Relaxed surfaces of YGeAl (P63/mmc)

Miller indices refer to the conventional cell with roughly a = 4.2 Å, c = 16.1 Å. A slab's termination, or an adsorbate's site, needn't be the most stable one. Unless it was free, the lattice is the bulk crystal's, which may come from another functional.

A (10-14) slab (16 Al, 16 Ge and 16 Y atoms), relaxed in r2SCAN:
48
Lattice="4.21 0 0 0 21.8239 0 0 0 24.447" pbc="T T F"
Al 2.105 9.915 7.474
Al 0 4.487 7.589
Ge 0 15.269 7.575
Ge 2.105 20.909 7.831
Al 0 19.661 8.123
Y 0 11.995 8.242
Y 2.105 17.394 8.192
Y 0 1.05 8.346
Y 2.105 6.532 8.27
Al 2.105 14.317 8.347
Ge 0 8.886 8.43
Ge 2.105 3.355 8.451
Al 0 7.304 10.346
Ge 2.105 12.764 10.326
Ge 0 18.36 10.384
Al 2.105 2.002 10.562
Y 2.105 9.664 10.841
Y 0 15.133 10.759
Y 0 4.218 10.853
Y 2.105 20.55 10.88
Al 2.105 17.368 11.198
Ge 0 0.979 11.311
Ge 2.105 6.565 11.376
Al 0 12.039 11.368
Al 2.105 4.807 13.079
Ge 0 10.282 13.071
Ge 2.105 15.868 13.136
Al 0 21.302 13.249
Y 0 7.183 13.606
Y 2.105 12.629 13.594
Y 0 18.12 13.567
Y 2.105 1.713 13.688
Al 0 14.845 13.885
Ge 0 4.083 14.121
Al 2.105 9.542 14.101
Ge 2.105 20.31 14.063
Ge 2.105 7.96 16.017
Ge 0 13.492 15.996
Al 0 2.529 16.1
Y 2.105 15.796 16.101
Y 2.105 4.851 16.205
Y 0 10.315 16.177
Al 2.105 19.01 16.324
Y 0 21.276 16.255
Ge 0 17.761 16.616
Ge 2.105 1.578 16.872
Al 2.105 12.36 16.858
Al 0 6.931 16.973

A (11-20) slab (20 Al, 20 Ge and 20 Y atoms), relaxed in r2SCAN:
60
Lattice="7.292 0 0 0 16.2354 0 0 0 23.7201" pbc="T T F"
Al 1.215 2.431 7.318
Al 1.215 5.687 7.318
Al 6.077 10.549 7.318
Al 6.077 13.804 7.318
Ge 6.002 1.898 7.576
Ge 6.002 6.219 7.576
Ge 1.29 10.016 7.576
Ge 1.29 14.337 7.576
Y 3.646 0 7.746
Y 3.755 4.059 7.721
Y 3.646 8.118 7.746
Y 3.537 12.177 7.721
Y 0 0 9.648
Y 0 8.118 9.648
Ge 2.382 1.974 9.663
Al 4.871 2.122 9.738
Al 4.871 5.996 9.738
Ge 2.382 6.144 9.663
Ge 4.91 10.092 9.663
Al 2.421 10.24 9.738
Al 2.421 14.113 9.738
Ge 4.91 14.262 9.663
Y 7.252 4.059 9.754
Y 0.04 12.177 9.754
Y 3.646 0 11.86
Ge 6.102 1.914 11.86
Al 1.264 2.143 11.86
Y 3.65 4.059 11.86
Al 1.264 5.975 11.86
Ge 6.102 6.204 11.86
Y 3.646 8.118 11.86
Ge 1.19 10.032 11.86
Al 6.028 10.26 11.86
Y 3.642 12.177 11.86
Al 6.028 14.093 11.86
Ge 1.19 14.321 11.86
Al 4.871 2.122 13.982
Y 7.252 4.059 13.966
Al 4.871 5.996 13.982
Al 2.421 10.24 13.982
Y 0.04 12.177 13.966
Al 2.421 14.113 13.982
Y 0 0 14.072
Ge 2.382 1.974 14.057
Ge 2.382 6.144 14.057
Y 0 8.118 14.072
Ge 4.91 10.092 14.057
Ge 4.91 14.262 14.057
Y 3.646 0 15.974
Y 3.755 4.059 15.999
Y 3.646 8.118 15.974
Y 3.537 12.177 15.999
Ge 6.002 1.898 16.144
Ge 6.002 6.219 16.144
Ge 1.29 10.016 16.144
Ge 1.29 14.337 16.144
Al 1.215 2.431 16.402
Al 1.215 5.687 16.402
Al 6.077 10.549 16.402
Al 6.077 13.804 16.402

A (10-13) slab (16 Al, 16 Ge and 16 Y atoms), relaxed in r2SCAN with the first 18 atoms held:
48
Lattice="4.21 0 0 2.105 19.5763 0 0 0 26.8912" pbc="T T F"
Al 2.105 3.728 11.518
Y 4.21 6.024 11.6
Ge 2.105 8.445 11.765
Ge 2.105 17.893 12.269
Y 2.105 0.621 12.356
Ge 4.21 2.925 12.443
Ge 4.21 12.373 12.947
Y 2.105 14.794 13.112
Al 4.21 17.09 13.194
Al 2.105 6.963 13.698
Y 4.21 9.39 13.868
Al 2.105 11.818 14.038
Al 4.21 1.691 14.542
Y 2.105 3.987 14.624
Ge 4.21 6.408 14.789
Ge 4.21 15.856 15.293
Y 2.105 18.16 15.38
Ge 2.105 0.887 15.466
Al 2.105 11.37 7.467
Al 2.105 16.076 7.924
Y 4.21 13.582 7.971
Al 4.21 5.89 8.317
Ge 4.21 10.415 8.524
Y 2.105 8.024 8.694
Al 2.105 18.739 9.2
Ge 2.105 0.447 9.301
Ge 2.105 4.826 9.259
Y 4.21 2.493 9.482
Ge 2.105 14.489 9.938
Y 4.21 16.779 10.228
Al 4.21 9.057 10.645
Y 2.105 11.447 10.82
Al 4.21 13.848 11.041
Ge 2.105 10.361 15.935
Y 4.21 12.776 16.111
Al 2.105 14.989 16.241
Y 2.105 7.488 16.899
Al 4.21 5.227 17.093
Al 4.21 9.834 17.088
Y 4.21 2.115 17.522
Ge 2.105 4.204 17.762
Al 4.21 19.425 17.87
Y 4.21 16.206 18.246
Ge 2.105 18.264 18.45
Ge 2.105 13.855 18.484
Ge 4.21 8.249 18.905
Y 2.105 10.474 19.109
Al 4.21 12.66 19.338

A (10-12) slab (16 Al, 16 Ge and 16 Y atoms), relaxed in r2SCAN:
48
Lattice="4.21 0 0 0 17.7978 0 0 0 28.6038" pbc="T T F"
Ge 2.105 1.449 7.847
Y 0 3.43 7.97
Al 0 10.998 8.254
Al 0 0.356 8.536
Ge 2.105 9.632 8.893
Al 0 13.575 9.169
Ge 2.105 5.218 9.368
Y 2.105 16.056 9.357
Y 0 7.467 9.504
Al 0 4.538 10.635
Ge 2.105 13.439 10.707
Y 2.105 2.19 10.844
Ge 0 17.585 11.076
Y 0 11.069 11.241
Al 2.105 8.895 11.313
Al 2.105 17.226 12.291
Ge 0 8.188 12.398
Y 0 14.796 12.542
Y 2.105 5.918 12.637
Ge 0 3.662 12.926
Al 2.105 12.468 12.954
Al 2.105 2.951 13.907
Ge 0 12.043 14.145
Y 0 0.698 14.224
Y 2.105 9.631 14.38
Ge 2.105 16.084 14.459
Al 0 7.377 14.697
Ge 2.105 6.667 15.678
Al 0 15.659 15.65
Y 0 4.411 15.967
Y 2.105 13.331 16.061
Ge 2.105 2.141 16.205
Al 0 10.901 16.313
Al 0 1.434 17.291
Y 2.105 17.058 17.363
Ge 2.105 10.541 17.528
Y 0 8.139 17.76
Ge 0 14.688 17.897
Al 2.105 5.791 17.969
Y 2.105 2.862 19.1
Ge 0 5.111 19.236
Y 0 12.071 19.247
Al 2.105 14.551 19.434
Ge 0 0.696 19.711
Al 2.105 9.973 20.068
Al 2.105 17.129 20.35
Y 2.105 6.899 20.634
Ge 0 8.88 20.757

A (11-21) slab (40 Al, 40 Ge and 40 Y atoms), relaxed in r2SCAN:
120
Lattice="14.584 0 0 3.646 16.3713 0 0 0 25.7377" pbc="T T F"
Al 12.215 2.47 7.706
Al 4.731 2.747 7.712
Ge 2.374 1.873 7.886
Ge 9.771 2.048 7.882
Y 0.074 0.13 7.962
Al 12.149 5.641 8.07
Al 4.882 5.745 8.113
Y 7.446 3.98 8.267
Y 14.723 4.028 8.276
Ge 2.372 6.176 8.407
Ge 9.654 6.215 8.379
Al 2.411 10.495 8.635
Al 9.727 10.487 8.666
Y 7.281 8.027 8.789
Y 14.574 8.016 8.801
Ge 4.921 9.95 8.822
Ge 12.23 9.942 8.871
Al 9.717 13.712 9.065
Al 16.962 13.796 9.1
Y 7.205 12.049 9.269
Y 14.424 12.053 9.286
Ge 4.885 14.214 9.376
Ge 12.202 14.27 9.421
Y 14.621 16.101 9.713
Al 8.464 1.528 9.833
Ge 5.974 1.671 9.837
Y 7.245 16.11 9.757
Ge 13.335 1.724 9.988
Al 1.244 1.921 10.093
Y 10.864 3.738 10.293
Y 3.612 3.799 10.389
Ge 13.323 5.82 10.442
Al 8.518 5.663 10.491
Al 15.815 5.69 10.525
Ge 6.031 5.845 10.469
Y 3.646 7.8 10.687
Y 10.931 7.787 10.688
Ge 8.547 9.74 10.938
Ge 15.839 9.764 10.904
Al 6.049 9.889 10.998
Al 13.357 9.866 11.048
Y 3.665 11.816 11.26
Y 10.991 11.794 11.296
Ge 8.549 13.889 11.447
Al 13.339 13.744 11.533
Al 6.064 13.753 11.489
Ge 15.822 13.936 11.481
Y 3.629 15.842 11.833
Y 10.904 15.782 11.826
Ge 9.698 1.415 12.033
Ge 2.48 1.394 12.138
Al 4.941 1.604 12.101
Al 12.174 1.595 12.15
Y 7.321 3.465 12.318
Y 14.593 3.489 12.426
Al 4.938 5.406 12.638
Al 12.196 5.372 12.597
Ge 9.746 5.634 12.628
Ge 2.469 5.602 12.654
Y 7.297 7.525 12.863
Y 14.579 7.493 12.875
Ge 4.823 9.416 13.084
Ge 12.13 9.384 13.11
Al 2.354 9.612 13.099
Al 9.68 9.646 13.141
Y 7.283 11.529 13.312
Y 14.555 11.553 13.419
Al 9.702 13.423 13.588
Al 16.935 13.415 13.636
Ge 4.812 13.624 13.6
Ge 12.178 13.603 13.705
Y 7.309 15.547 13.904
Y 14.618 15.607 13.912
Al 1.228 1.265 14.249
Al 8.537 1.274 14.205
Ge 6.054 1.082 14.257
Ge 13.327 1.129 14.291
Y 10.885 3.224 14.442
Y 3.627 3.202 14.477
Al 1.243 5.129 14.739
Al 8.519 5.152 14.69
Ge 6.037 5.254 14.833
Ge 13.329 5.278 14.8
Y 10.945 7.231 15.05
Y 3.646 7.218 15.051
Al 6.061 9.328 15.213
Al 13.358 9.355 15.247
Ge 8.553 9.198 15.296
Ge 15.845 9.173 15.269
Y 3.68 11.219 15.349
Y 11.012 11.28 15.445
Al 6.048 13.097 15.644
Ge 8.541 13.294 15.749
Ge 15.902 13.347 15.901
Al 13.412 13.49 15.905
Y 3.693 15.279 15.981
Y 10.901 15.288 16.025
Ge 9.674 0.748 16.316
Ge 2.407 0.804 16.362
Y 7.452 2.965 16.452
Y 14.671 2.969 16.468
Al 4.914 1.222 16.638
Al 12.159 1.306 16.673
Ge 2.371 5.068 16.916
Ge 9.646 5.076 16.867
Y 7.302 7.002 16.936
Y 14.595 6.991 16.949
Al 4.881 4.523 17.103
Al 12.149 4.531 17.072
Ge 4.92 8.842 17.33
Ge 12.222 8.803 17.358
Y 7.153 10.99 17.462
Y 14.43 11.038 17.471
Al 2.41 9.273 17.625
Al 9.727 9.378 17.668
Y 7.218 14.888 17.776
Ge 12.105 12.97 17.855
Ge 4.918 13.145 17.852
Al 17.145 12.271 18.025
Al 9.661 12.548 18.032
